Relaxed structures from a DFT study of these cases:
- an O vacancy with added F near the interface of Si4O5N2 on Si(001)
- an O vacancy near the interface of Si4O5N2 on Si(001)

They can include metastable forms and reference structures, such as a clean host or a free molecule. Learned potentials proposed many of the starting structures, and made any amorphous part.

A periodic cell (FH6N22O53Si154, net moment 1 μB), relaxed in r2SCAN:
236
Lattice="11.5491 0 0 0 11.5491 0 -0.5436 -0.5228 28.8671" pbc="T T T"
O 10.908 7.304 0.157
O 0.396 11.347 0.294
O 3.306 11.325 0.325
Si 10.3 11.418 0.488
Si 2.193 3.553 0.633
Si 9.295 3.846 0.583
O 5.149 6.021 0.592
Si 4.948 11.251 0.625
Si 4.571 7.532 0.653
Si 5.198 3.282 0.82
Si 9.465 7.448 1
Si 2.271 7.585 1.014
Si 1.845 11.348 1.116
Si 9.56 1.786 1.809
O 5.551 8.069 1.841
Si 5.468 5.232 2.037
Si 1.788 5.518 2.011
Si 9.549 9.581 1.954
Si 5.486 1.457 2.132
Si 1.834 1.827 2.221
Si 9.367 5.521 2.235
Si 5.532 9.661 2.286
Si 1.817 9.421 2.376
Si 7.583 1.718 3.262
Si 11.352 1.856 3.406
Si 7.382 5.605 3.422
Si 11.4 5.554 3.422
Si 7.614 9.652 3.388
Si 3.642 5.554 3.5
Si 11.336 9.453 3.507
Si 3.694 1.723 3.623
Si 3.687 9.564 3.738
Si 7.495 3.646 4.734
Si 7.494 7.61 4.705
Si 7.581 -0.068 4.818
Si 11.354 7.495 4.805
Si 11.363 11.445 4.778
Si 3.697 3.681 4.913
Si 11.376 3.699 4.856
Si 3.696 7.508 4.868
Si 3.64 11.447 5.048
Si 9.407 7.527 6.131
Si 9.478 -0.11 6.189
Si 1.744 3.678 6.234
Si 5.643 3.667 6.216
Si 9.414 3.696 6.162
Si 1.733 7.53 6.181
Si 5.636 7.553 6.183
Si 5.656 11.425 6.222
Si 1.666 11.433 6.251
Si 9.419 5.626 7.537
Si 1.709 9.47 7.53
Si 5.616 9.478 7.55
Si 9.447 9.473 7.504
Si 1.724 1.777 7.612
Si 5.628 1.764 7.599
Si 9.457 1.787 7.569
Si 1.745 5.625 7.574
Si 5.649 5.623 7.55
Si 3.679 1.752 8.924
Si 7.544 1.752 8.948
Si 3.698 5.63 8.913
Si 7.535 5.626 8.947
Si 11.355 5.63 8.921
Si 3.647 9.492 8.868
Si 7.542 9.482 8.903
Si 11.359 9.479 8.899
Si 11.365 1.777 8.96
Si -0.172 -0.168 10.308
Si 3.659 -0.173 10.283
Si 7.532 -0.175 10.319
Si -0.172 3.697 10.291
Si 3.686 3.679 10.263
Si 7.533 3.679 10.277
Si -0.17 7.583 10.271
Si 3.662 7.593 10.252
Si 7.537 7.579 10.279
Si 1.769 3.666 11.638
Si 5.606 3.677 11.623
Si 9.448 3.651 11.624
Si 9.469 7.602 11.63
Si 5.587 7.654 11.606
Si 1.763 -0.176 11.686
Si 5.57 -0.176 11.655
Si 9.464 -0.17 11.686
Si 1.751 7.555 11.655
Si 5.555 5.688 12.84
Si 9.5 5.621 12.86
Si 5.571 1.743 13.002
Si 1.742 1.756 13.049
Si 9.447 1.755 13.043
Si 1.762 5.591 12.975
Si 1.804 9.456 13.081
Si 5.615 9.513 13.114
Si 9.46 9.479 13.089
Si 7.528 5.785 14.045
Si -0.195 5.466 14.287
Si 3.712 5.661 14.302
Si -0.188 1.704 14.432
Si 7.487 1.726 14.367
Si 3.678 1.791 14.41
Si -0.137 9.404 14.422
Si 3.708 9.448 14.533
Si 7.557 9.624 14.514
Si 7.335 3.859 15.272
Si -0.078 7.378 15.62
Si 7.538 7.556 15.602
Si 3.644 3.772 15.718
Si -0.19 -0.238 15.807
Si 3.714 -0.104 15.811
Si -0.269 3.604 15.827
Si 3.743 7.456 15.874
Si 7.624 -0.007 16.044
Si 9.064 3.866 16.742
Si 5.633 4.438 16.791
Si 9.496 7.1 16.797
Si 1.759 6.71 16.913
Si 5.781 6.791 16.946
Si 1.73 0.151 17.045
Si 1.729 4.284 17.016
H 1.716 1.649 17.061
Si 5.576 -0.019 17.274
N 9.257 5.44 17.404
Si 9.675 -0.045 17.474
O 8.305 2.765 17.774
O 5.357 10.112 18.143
O 6.044 3.952 18.342
N 5.649 1.344 18.418
O 10.237 1.128 18.513
O 2.002 3.679 18.525
O 6.254 6.959 18.514
N 9.798 7.623 18.452
O 9.474 10.226 18.461
Si 6.903 2.596 18.599
Si 9.67 5.984 18.95
Si 1.822 -0.047 19.391
O 11.072 5.346 19.448
O 3.311 8.719 19.391
Si 9.379 8.937 19.44
Si 4.406 9.943 19.463
N 3.552 -0.096 19.583
Si 4.537 1.32 19.783
Si 7.114 7.046 19.888
Si 10.848 1.366 20.017
N 1.029 1.503 19.954
Si 1.927 3.04 20.016
N 7.781 8.648 20
O 7.406 2.305 20.1
N 8.455 5.903 20.125
N 1.163 10.055 20.183
Si 2.043 8.555 20.422
O 1.281 7.085 20.456
N 3.482 2.52 20.567
O 5.371 9.662 20.733
O 7.524 -0.325 20.79
Si 0.417 5.684 20.762
O 10.319 9.082 20.806
O 10.531 0.058 20.903
O 10.139 2.556 20.87
O 1.336 4.31 20.943
H 6.122 6.83 20.942
Si 6.971 9.723 21.04
Si 7.046 1.17 21.225
Si -0.188 10.273 21.238
N 5.365 1.15 21.336
Si 9.005 5.645 21.731
F 2.647 8.645 21.879
N 10.751 5.885 22.008
H 2.898 0.513 22.08
Si 3.878 1.604 22.068
O 8.625 4.159 22.248
Si 9.257 2.674 22.254
O 8.009 1.639 22.436
O 8.092 6.702 22.552
O 7.253 9.261 22.581
O 0.395 10.46 22.746
Si 7.207 7.813 23.314
O 5.626 7.404 23.38
O 10.195 2.418 23.538
O 3.95 2.042 23.638
H 1.286 4.769 23.728
Si 10.967 6.18 23.703
O 10.806 7.766 24.05
Si 0.982 10.924 24.212
H 7.07 4.394 24.323
N 0.864 5.482 24.308
O 2.506 -0.058 24.364
O 9.653 5.555 24.445
O 3.223 8.076 24.384
O 0.079 0.6 24.747
Si 4.702 7.502 24.706
Si 3.578 1.043 24.912
N 7.832 7.757 24.912
Si 10.466 1.692 24.956
N 0.877 9.496 25.143
N 7.114 4.956 25.163
Si 8.387 6.094 25.309
Si 10.9 8.768 25.331
O 4.907 0.27 25.424
O 4.599 6.015 25.386
O 9.785 9.933 25.412
O 9.176 0.934 25.58
Si 2.191 8.512 25.569
N 5.378 8.616 25.83
O 10.914 2.841 25.985
Si 1.348 5.563 25.969
Si 7.058 8.833 26.034
N 7.266 10.554 26.02
O 3.027 1.962 26.123
Si 5.74 5.139 26.168
O 1.795 7.09 26.244
Si 8.892 11.026 26.229
O 2.477 4.48 26.392
Si 5.928 -0.081 26.654
O 10.86 7.926 26.707
O 2.957 9.394 26.675
N 5.102 3.668 26.79
N 8.868 6.155 26.936
Si 3.404 3.294 27.006
N 0.005 5.272 27.012
Si 4.454 9.103 27.18
O 6.489 1.295 27.301
Si -0.407 3.64 27.36
O 6.296 6.028 27.421
Si 10.454 6.523 27.42
O 7.46 8.381 27.55
O 9.231 11.024 27.821
Si 6.085 2.751 27.925
Si 7.627 6.794 27.944
N 5.104 10.539 27.886
O 0.731 2.832 28.166
O 4.377 7.885 28.223
O 9.919 3.639 28.384
O 7.45 3.437 28.459
H 1.204 7.313 28.529
N 3.193 2.986 28.722

A periodic cell (FH6N22O53Si154, charge -1), relaxed in r2SCAN:
236
Lattice="11.5491 0 0 0 11.5491 0 -0.5436 -0.5228 28.8671" pbc="T T T"
O 10.898 7.305 0.152
O 0.388 11.34 0.284
O 3.3 11.316 0.316
Si 10.293 11.417 0.482
Si 2.189 3.551 0.621
Si 9.289 3.85 0.585
O 5.151 6.018 0.584
Si 4.57 7.527 0.643
Si 4.944 11.249 0.619
Si 5.199 3.285 0.812
Si 9.455 7.446 0.995
Si 2.27 7.574 1.005
Si 1.839 11.34 1.107
Si 9.558 1.783 1.804
O 5.559 8.067 1.821
Si 5.467 5.23 2.033
Si 1.784 5.508 2.006
Si 9.544 9.576 1.95
Si 5.486 1.455 2.119
Si 1.832 1.82 2.208
Si 9.355 5.52 2.236
Si 5.533 9.656 2.279
Si 1.815 9.41 2.365
Si 7.582 1.708 3.257
Si 11.354 1.844 3.4
Si 11.396 5.542 3.416
Si 7.375 5.597 3.427
Si 7.613 9.641 3.386
Si 3.641 5.541 3.496
Si 11.336 9.437 3.498
Si 3.693 1.712 3.612
Si 3.686 9.549 3.728
Si 7.497 3.633 4.734
Si 7.495 7.599 4.708
Si 7.585 -0.08 4.815
Si 11.357 7.48 4.8
Si 11.369 11.428 4.768
Si 3.701 3.666 4.909
Si 11.379 3.685 4.851
Si 3.698 7.494 4.864
Si 3.644 11.433 5.036
Si 9.413 7.507 6.128
Si 5.646 3.647 6.217
Si 1.748 3.661 6.231
Si 9.419 3.676 6.161
Si 1.737 7.512 6.178
Si 5.638 7.535 6.184
Si 1.673 11.413 6.242
Si 5.658 11.406 6.216
Si 9.488 11.418 6.18
Si 9.427 5.606 7.538
Si 1.718 9.452 7.527
Si 5.622 9.46 7.548
Si 9.459 9.452 7.498
Si 5.635 1.739 7.598
Si 1.732 1.755 7.606
Si 9.47 1.761 7.562
Si 1.752 5.606 7.573
Si 5.656 5.603 7.552
Si 3.684 1.725 8.922
Si 7.559 1.714 8.938
Si 3.705 5.609 8.915
Si 7.545 5.599 8.95
Si 11.364 5.608 8.924
Si 3.655 9.469 8.868
Si 7.554 9.453 8.894
Si 11.37 9.456 8.899
Si 11.376 1.75 8.957
Si 7.551 3.637 10.261
Si -0.157 3.669 10.29
Si 3.694 3.651 10.259
Si -0.154 7.561 10.276
Si 3.672 7.571 10.257
Si 7.551 7.557 10.278
Si 3.668 11.35 10.285
Si 7.551 11.337 10.317
Si -0.158 11.355 10.31
Si 1.781 3.641 11.641
Si 5.627 3.635 11.599
Si 9.46 3.618 11.616
Si 5.602 7.625 11.605
Si 9.482 7.577 11.633
Si 5.587 11.334 11.649
Si 1.774 -0.208 11.695
Si 9.482 -0.208 11.692
Si 1.765 7.527 11.668
Si 5.574 5.64 12.808
Si 9.525 5.587 12.848
Si 5.586 1.705 12.986
Si 9.464 1.722 13.039
Si 1.78 5.559 12.987
Si 1.757 1.727 13.052
Si 1.813 9.428 13.1
Si 9.492 9.446 13.111
Si 5.618 9.484 13.124
Si 7.544 5.759 14.015
Si -0.184 5.453 14.292
Si 3.754 5.618 14.282
Si -0.176 1.671 14.437
Si 3.704 1.747 14.403
Si 7.498 1.709 14.357
Si -0.112 9.331 14.472
Si 7.57 9.602 14.512
Si 3.716 9.395 14.555
Si 7.362 3.844 15.26
Si 7.561 7.524 15.578
Si 3.682 3.725 15.696
Si 0.028 7.296 15.682
Si -0.168 -0.271 15.82
Si 3.71 -0.138 15.824
Si -0.233 3.581 15.812
Si 3.711 7.372 15.857
Si 7.628 -0.014 16.042
Si 9.101 3.857 16.721
Si 5.658 4.436 16.769
Si 9.532 7.096 16.767
Si 5.782 6.791 16.912
H 1.734 1.652 17.045
Si 1.778 4.292 16.958
Si 1.732 0.157 17.081
Si 1.827 6.658 17.098
Si 5.574 -0.008 17.284
N 9.262 5.431 17.387
Si 9.685 -0.029 17.472
O 8.333 2.76 17.761
O 5.344 10.151 18.192
O 6.082 3.972 18.331
F 0.736 8.786 18.342
N 5.661 1.375 18.412
N 9.7 7.634 18.439
O 10.262 1.132 18.526
O 2.029 3.662 18.48
O 6.255 6.979 18.488
O 9.421 10.26 18.468
Si 6.93 2.611 18.583
Si 9.627 5.998 18.931
Si 1.823 0.059 19.45
O 11.045 5.408 19.443
O 3.228 8.809 19.366
Si 9.347 8.962 19.428
Si 4.35 9.996 19.485
N 3.554 -0.014 19.6
Si 1.627 8.617 19.658
Si 4.547 1.389 19.774
Si 7.094 7.062 19.869
Si 10.848 1.412 20.031
N 1.024 1.593 19.994
Si 1.937 3.125 19.996
N 7.759 8.664 20.027
O 7.43 2.311 20.088
N 8.425 5.906 20.123
N 1.22 10.199 20.321
O 1.207 7.245 20.501
N 3.488 2.593 20.57
Si 0.405 5.782 20.729
O 7.484 -0.314 20.805
O 10.343 9.137 20.761
O 5.314 9.668 20.754
O 10.128 2.611 20.867
O 1.364 4.431 20.897
H 6.097 6.841 20.92
O 10.522 0.125 20.953
Si 6.922 9.736 21.044
Si 7.043 1.196 21.22
N 5.365 1.217 21.337
Si -0.192 10.333 21.268
Si 8.994 5.665 21.718
N 10.739 5.92 21.997
H 2.889 0.578 22.075
Si 3.873 1.664 22.058
Si 9.252 2.7 22.252
O 8.62 4.186 22.27
O 8.008 1.661 22.433
O 8.083 6.72 22.549
O 7.21 9.281 22.592
O 0.314 10.489 22.811
Si 7.19 7.825 23.302
O 5.611 7.401 23.369
O 10.191 2.425 23.537
O 3.945 2.075 23.642
H 1.312 4.826 23.688
Si 10.957 6.197 23.688
O 10.806 7.781 24.058
Si 0.953 10.958 24.242
H 7.06 4.416 24.306
N 0.849 5.486 24.298
O 3.206 8.104 24.339
O 2.484 -0.031 24.357
O 9.649 5.573 24.444
Si 4.683 7.514 24.687
O 0.074 0.636 24.815
Si 3.566 1.063 24.898
N 7.817 7.769 24.902
Si 10.439 1.714 24.965
N 7.101 4.974 25.149
N 0.866 9.519 25.162
Si 8.378 6.11 25.297
Si 10.892 8.783 25.335
O 4.888 0.274 25.412
O 4.579 6.032 25.379
O 9.773 9.944 25.412
Si 2.182 8.527 25.55
O 9.147 0.944 25.572
N 5.362 8.622 25.815
O 10.849 2.871 26
Si 1.34 5.571 25.954
Si 7.043 8.84 26.023
N 7.251 10.56 26.012
O 3.021 1.973 26.121
Si 5.728 5.154 26.154
O 1.798 7.1 26.218
Si 8.875 11.036 26.224
O 2.471 4.493 26.386
Si 5.91 -0.076 26.641
O 10.854 7.943 26.713
O 2.955 9.398 26.658
N 5.096 3.681 26.78
N 8.86 6.169 26.926
Si 3.398 3.305 27
N 0.001 5.29 27.004
Si 4.447 9.104 27.171
O 6.47 1.302 27.285
Si -0.416 3.663 27.366
O 6.287 6.038 27.408
Si 10.445 6.536 27.414
O 7.442 8.389 27.54
O 9.218 11.033 27.815
Si 6.083 2.761 27.912
Si 7.618 6.803 27.935
N 5.095 10.54 27.877
O 0.733 2.843 28.145
O 4.364 7.884 28.21
O 7.464 3.429 28.43
O 9.937 3.678 28.423
H 1.208 7.299 28.518
N 3.193 2.99 28.714

A periodic cell (FH6N22O53Si154, net moment 1 μB), relaxed in r2SCAN:
236
Lattice="11.5491 0 0 0 11.5491 0 -0.5436 -0.5228 28.8671" pbc="T T T"
O 10.9 7.31 0.162
O 0.387 11.344 0.286
O 3.299 11.321 0.316
Si 10.292 11.422 0.484
Si 2.189 3.554 0.625
Si 9.288 3.854 0.584
O 5.149 6.023 0.584
Si 4.567 7.532 0.644
Si 4.941 11.253 0.62
Si 5.198 3.288 0.814
Si 9.454 7.451 1.001
Si 2.267 7.581 1.005
Si 1.837 11.345 1.107
Si 9.555 1.788 1.804
O 5.552 8.07 1.826
Si 5.465 5.235 2.031
Si 1.781 5.515 2.004
Si 9.54 9.583 1.951
Si 5.482 1.459 2.123
Si 1.829 1.825 2.21
Si 9.355 5.523 2.236
Si 5.529 9.66 2.279
Si 1.811 9.416 2.366
Si 7.578 1.714 3.256
Si 11.349 1.851 3.4
Si 11.394 5.549 3.416
Si 7.373 5.603 3.424
Si 7.608 9.648 3.384
Si 3.636 5.549 3.492
Si 11.331 9.446 3.499
Si 3.688 1.719 3.613
Si 3.681 9.556 3.727
Si 7.491 3.64 4.73
Si 7.489 7.606 4.703
Si 7.579 -0.073 4.812
Si 11.374 3.693 4.849
Si 11.351 7.488 4.799
Si 11.362 11.437 4.769
Si 3.694 3.675 4.904
Si 3.691 7.502 4.861
Si 3.637 11.44 5.035
Si 9.405 7.517 6.125
Si 1.742 3.67 6.227
Si 5.639 3.657 6.21
Si 9.412 3.686 6.155
Si 1.73 7.52 6.175
Si 5.631 7.544 6.178
Si 1.665 11.421 6.241
Si 5.652 11.415 6.211
Si 9.479 11.428 6.18
Si 5.647 5.612 7.545
Si 9.419 5.615 7.532
Si 1.709 9.46 7.523
Si 5.613 9.469 7.542
Si 9.449 9.461 7.496
Si 1.724 1.765 7.602
Si 5.626 1.75 7.588
Si 9.459 1.774 7.559
Si 1.744 5.615 7.568
Si 3.678 1.735 8.914
Si 7.544 1.731 8.931
Si 3.697 5.617 8.908
Si 7.535 5.611 8.941
Si 11.355 5.616 8.918
Si 3.647 9.478 8.862
Si 7.542 9.465 8.89
Si 11.36 9.466 8.893
Si 11.367 1.761 8.95
Si 3.663 7.58 10.247
Si -0.169 -0.183 10.302
Si -0.169 3.679 10.284
Si 3.686 3.66 10.252
Si 7.533 3.654 10.258
Si -0.168 7.57 10.267
Si 7.537 7.566 10.271
Si 3.662 11.361 10.275
Si 7.536 11.355 10.305
Si 5.577 -0.196 11.642
Si 1.773 3.645 11.63
Si 9.444 3.622 11.606
Si 5.61 3.651 11.605
Si 5.589 7.638 11.6
Si 9.469 7.587 11.622
Si 1.767 -0.194 11.68
Si 9.466 -0.19 11.676
Si 1.754 7.537 11.653
Si 9.494 5.593 12.832
Si 5.558 5.66 12.816
Si 1.75 1.735 13.046
Si 5.581 1.719 12.989
Si 9.448 1.731 13.035
Si 1.765 5.567 12.968
Si 1.806 9.44 13.079
Si 5.618 9.499 13.109
Si 9.465 9.464 13.086
Si 7.527 5.762 14.021
Si -0.208 5.432 14.257
Si 3.725 5.627 14.287
Si -0.186 1.671 14.422
Si 7.489 1.712 14.365
Si 3.694 1.753 14.401
Si -0.133 9.382 14.425
Si 3.711 9.433 14.529
Si 7.561 9.614 14.511
Si 7.349 3.848 15.267
Si -0.086 7.333 15.585
Si 7.543 7.534 15.575
Si 3.676 3.73 15.701
Si -0.18 -0.258 15.818
Si 3.716 -0.126 15.827
Si -0.27 3.573 15.803
Si 3.768 7.428 15.845
Si 7.622 -0.014 16.05
Si 9.078 3.858 16.739
Si 5.649 4.431 16.785
Si 1.785 6.576 16.751
Si 9.493 7.089 16.781
Si 5.798 6.781 16.936
H 1.726 1.65 17.049
Si 1.746 4.212 16.965
Si 1.732 0.151 17.068
Si 5.575 -0.023 17.298
N 9.273 5.429 17.407
Si 9.678 -0.028 17.475
O 8.318 2.757 17.77
O 5.343 10.13 18.198
O 6.064 3.96 18.341
F 0.98 8.475 18.336
N 5.656 1.359 18.422
N 9.729 7.64 18.432
O 10.255 1.138 18.521
O 2.001 3.694 18.512
O 6.276 6.973 18.5
O 9.45 10.256 18.47
Si 6.917 2.602 18.598
Si 9.663 6.006 18.946
Si 1.828 0.035 19.432
O 11.097 5.443 19.445
Si 9.359 8.959 19.431
O 3.292 8.753 19.453
Si 4.381 9.977 19.516
N 3.554 -0.046 19.609
Si 4.545 1.364 19.788
Si 1.698 8.575 19.756
Si 7.116 7.061 19.886
Si 10.845 1.396 20.03
N 1.026 1.565 19.982
Si 1.932 3.098 20.017
N 7.773 8.667 20.025
O 7.42 2.315 20.1
N 8.457 5.915 20.13
N 1.2 10.158 20.27
N 3.487 2.57 20.569
O 1.291 7.185 20.558
O 7.51 -0.307 20.806
Si 0.423 5.752 20.775
O 10.355 9.107 20.765
O 5.35 9.681 20.78
O 10.526 0.097 20.934
O 10.132 2.593 20.87
O 1.355 4.384 20.932
H 6.115 6.835 20.93
Si 6.957 9.742 21.062
Si 7.046 1.194 21.233
N 5.366 1.196 21.344
Si -0.188 10.312 21.266
Si 9.005 5.665 21.735
N 10.749 5.911 22.014
H 2.891 0.565 22.08
Si 3.876 1.65 22.071
Si 9.256 2.697 22.26
O 8.625 4.182 22.262
O 8.009 1.662 22.443
O 8.09 6.724 22.55
O 7.254 9.285 22.602
O 0.358 10.482 22.787
Si 7.205 7.829 23.317
O 5.622 7.421 23.368
O 10.2 2.429 23.538
O 3.948 2.072 23.646
H 1.252 4.748 23.736
Si 10.962 6.192 23.71
O 10.812 7.776 24.068
Si 0.966 10.954 24.239
H 7.068 4.407 24.319
N 0.857 5.484 24.306
O 3.213 8.11 24.336
O 2.494 -0.033 24.36
O 9.645 5.568 24.445
Si 4.69 7.52 24.688
O 0.076 0.631 24.791
Si 3.572 1.062 24.91
N 7.826 7.768 24.914
Si 10.449 1.714 24.967
N 7.104 4.972 25.156
N 0.87 9.518 25.156
Si 8.38 6.106 25.31
Si 10.896 8.784 25.345
O 4.896 0.279 25.416
O 4.586 6.035 25.372
O 9.779 9.946 25.414
Si 2.189 8.53 25.548
O 9.158 0.947 25.575
N 5.368 8.625 25.819
O 10.872 2.873 25.994
Si 1.345 5.574 25.965
Si 7.048 8.843 26.033
N 7.256 10.563 26.016
O 3.021 1.976 26.125
Si 5.728 5.157 26.157
O 1.799 7.104 26.214
Si 8.88 11.039 26.227
O 2.475 4.495 26.392
Si 5.917 -0.072 26.648
O 10.859 7.946 26.722
O 2.959 9.403 26.655
N 5.097 3.684 26.784
N 8.865 6.169 26.936
Si 3.4 3.307 27.006
N 0.006 5.292 27.014
Si 4.449 9.109 27.173
O 6.478 1.306 27.29
Si -0.412 3.662 27.367
O 6.287 6.044 27.409
Si 10.45 6.538 27.425
O 7.447 8.392 27.549
O 9.22 11.037 27.818
Si 6.084 2.764 27.916
Si 7.619 6.804 27.942
N 5.098 10.544 27.88
O 0.733 2.841 28.15
O 4.363 7.89 28.213
O 7.458 3.44 28.438
O 9.931 3.669 28.413
H 1.204 7.308 28.519
N 3.192 2.993 28.719

A periodic cell (FH6N22O53Si154, charge -1), relaxed in r2SCAN:
236
Lattice="11.5491 0 0 0 11.5491 0 -0.5436 -0.5228 28.8671" pbc="T T T"
O 10.884 7.314 0.148
O 3.295 11.33 0.33
O 0.389 11.358 0.307
Si 9.285 3.825 0.533
Si 10.293 11.419 0.504
O 5.114 6.023 0.586
Si 4.555 7.542 0.642
Si 4.94 11.252 0.614
Si 2.175 3.554 0.674
Si 5.16 3.265 0.825
Si 9.446 7.462 0.995
Si 2.26 7.595 1.021
Si 1.839 11.358 1.126
Si 9.559 1.792 1.812
O 5.546 8.071 1.827
Si 5.457 5.23 2.022
Si 1.798 5.532 2.031
Si 9.551 9.585 1.967
Si 5.484 1.45 2.139
Si 9.396 5.512 2.194
Si 1.837 1.827 2.252
Si 5.534 9.664 2.273
Si 1.818 9.431 2.386
Si 7.584 1.723 3.263
Si 11.35 1.865 3.417
Si 7.399 5.597 3.386
Si 11.404 5.567 3.424
Si 7.613 9.657 3.388
Si 3.656 5.568 3.51
Si 11.339 9.465 3.519
Si 3.703 1.725 3.64
Si 3.696 9.577 3.738
Si 7.502 3.657 4.728
Si 7.507 7.606 4.687
Si 7.586 -0.061 4.82
Si 11.362 7.507 4.811
Si 11.367 11.458 4.79
Si 3.708 3.693 4.918
Si 11.383 3.713 4.859
Si 3.709 7.524 4.873
Si 3.652 11.453 5.062
Si 9.413 7.545 6.129
Si 5.67 -0.108 6.232
Si 9.482 -0.093 6.196
Si 1.754 3.695 6.237
Si 5.655 3.685 6.217
Si 9.421 3.713 6.161
Si 1.745 7.548 6.184
Si 5.655 7.567 6.179
Si 1.675 -0.101 6.259
Si 9.432 5.645 7.534
Si 1.722 9.488 7.538
Si 9.457 9.491 7.508
Si 1.738 1.797 7.619
Si 5.645 1.786 7.605
Si 9.466 1.81 7.573
Si 1.759 5.644 7.575
Si 5.664 5.642 7.551
Si 5.637 9.493 7.554
Si 3.696 1.776 8.931
Si 3.713 5.653 8.913
Si 7.552 5.653 8.944
Si 11.369 5.653 8.92
Si 3.666 9.513 8.872
Si 7.558 9.511 8.914
Si 11.37 9.503 8.904
Si 7.559 1.786 8.959
Si 11.378 1.802 8.964
Si -0.156 -0.142 10.313
Si 3.682 -0.149 10.289
Si 7.55 -0.138 10.33
Si -0.155 3.725 10.295
Si 3.705 3.706 10.268
Si 7.553 3.719 10.285
Si -0.154 7.606 10.272
Si 3.681 7.615 10.255
Si 7.558 7.602 10.278
Si 1.788 3.696 11.641
Si 5.627 3.727 11.63
Si 9.47 3.695 11.634
Si 9.487 7.628 11.633
Si 5.612 7.683 11.602
Si 1.782 -0.149 11.69
Si 5.59 -0.135 11.67
Si 9.484 -0.132 11.697
Si 1.768 7.583 11.654
Si 5.574 5.734 12.86
Si 9.531 5.66 12.882
Si 5.595 1.8 13.009
Si 1.781 5.623 12.977
Si 1.765 1.788 13.053
Si 9.474 1.802 13.053
Si 1.825 9.483 13.083
Si 5.648 9.537 13.108
Si 9.48 9.507 13.084
Si 7.552 5.807 14.062
Si -0.161 5.513 14.311
Si 3.724 5.735 14.312
Si -0.16 1.761 14.445
Si 7.513 1.758 14.375
Si 3.7 1.873 14.414
Si -0.124 9.43 14.417
Si 3.744 9.478 14.516
Si 7.586 9.629 14.519
Si 7.364 3.885 15.297
Si -0.054 7.421 15.644
Si 7.567 7.565 15.629
Si 3.628 3.872 15.735
Si -0.176 -0.205 15.784
Si 3.782 -0.057 15.754
Si -0.227 3.663 15.861
Si 3.725 7.514 15.901
Si 7.654 0.003 16.032
Si 9.095 3.868 16.774
Si 5.644 4.462 16.797
Si 9.525 7.076 16.829
Si 1.789 0.22 16.923
H 1.759 1.716 16.932
Si 5.784 6.819 16.949
Si 1.744 4.451 17.103
Si 1.733 7.041 17.145
Si 5.612 -0.02 17.265
N 9.332 5.424 17.445
Si 9.691 -0.071 17.472
O 8.315 2.76 17.781
O 5.409 10.11 18.118
O 6.053 3.951 18.338
N 5.667 1.336 18.406
O 9.472 10.182 18.424
O 10.214 1.078 18.537
O 2.092 3.641 18.483
O 6.278 6.961 18.509
N 9.863 7.603 18.455
Si 6.909 2.593 18.606
Si 9.779 5.964 19.007
Si 1.854 -0.088 19.225
Si 1.762 8.312 19.281
O 3.391 8.655 19.283
Si 9.413 8.904 19.43
Si 4.425 9.897 19.424
N 3.568 -0.147 19.532
O 11.133 5.34 19.569
Si 4.544 1.27 19.765
N 1.057 1.408 19.844
N 1.144 9.942 19.79
Si 7.153 7.022 19.88
Si 10.888 1.266 20.026
Si 1.919 2.956 19.962
N 7.815 8.627 19.99
O 7.395 2.289 20.109
N 8.487 5.898 20.118
O 1.159 7.164 20.224
N 3.484 2.455 20.529
O 5.385 9.621 20.7
O 7.535 -0.351 20.778
O 10.382 9.001 20.766
O 10.674 -0.067 20.904
O 10.146 2.418 20.896
O 1.208 4.075 20.867
Si 0.576 5.675 20.94
H 6.15 6.814 20.925
Si 6.984 9.692 21.018
Si -0.017 10.12 21.075
Si 7.041 1.138 21.223
N 5.36 1.093 21.327
Si 9.016 5.609 21.728
Si 3.863 1.565 22.037
H 2.891 0.468 22.061
N 10.713 5.849 22.051
F 1.717 5.999 22.112
Si 9.247 2.633 22.248
O 8.604 4.108 22.197
O 7.996 1.596 22.443
O 0.705 10.283 22.544
O 8.052 6.625 22.573
O 7.246 9.216 22.561
Si 7.186 7.769 23.296
O 5.596 7.386 23.37
O 3.935 2.011 23.611
O 10.143 2.441 23.571
H 1.496 5.384 23.71
Si 10.913 6.139 23.731
O 10.688 7.745 24.033
Si 1.027 10.823 24.07
O 2.508 -0.096 24.369
H 7.032 4.372 24.353
N 0.766 5.435 24.418
O 3.184 8.054 24.352
O 0.014 0.467 24.478
O 9.614 5.506 24.506
Si 4.67 7.493 24.689
Si 3.562 1.032 24.891
Si 10.517 1.622 24.901
N 7.786 7.737 24.91
N 0.85 9.439 25.075
N 7.071 4.939 25.189
Si 8.344 6.078 25.32
Si 10.869 8.724 25.306
O 4.902 0.285 25.42
O 4.563 6.018 25.397
O 9.762 9.887 25.458
O 9.243 0.904 25.613
Si 2.159 8.469 25.558
N 5.341 8.625 25.808
O -0.442 2.689 25.961
Si 1.298 5.543 26.022
Si 7.025 8.833 26.016
N 7.256 10.558 26.019
O 3.009 1.955 26.108
Si 5.698 5.14 26.183
Si 8.89 11.008 26.246
O 1.83 7.057 26.297
O 2.439 4.474 26.466
Si 5.919 -0.071 26.646
O 2.918 9.39 26.646
O 10.878 7.865 26.679
N 5.065 3.665 26.807
Si 3.371 3.274 27.014
N -0.05 5.214 27.047
N 8.82 6.16 26.954
Si 4.417 9.115 27.155
O 6.487 1.302 27.307
Si -0.421 3.555 27.32
O 6.252 6.035 27.435
Si 10.416 6.491 27.415
O 7.41 8.39 27.543
O 9.2 11.002 27.848
Si 6.044 2.747 27.935
Si 7.583 6.809 27.949
N 5.074 10.549 27.869
O 9.782 3.47 28.18
O 4.35 7.91 28.22
O 0.649 2.815 28.272
O 7.357 3.467 28.545
H 1.171 7.32 28.546
N 3.155 2.953 28.731
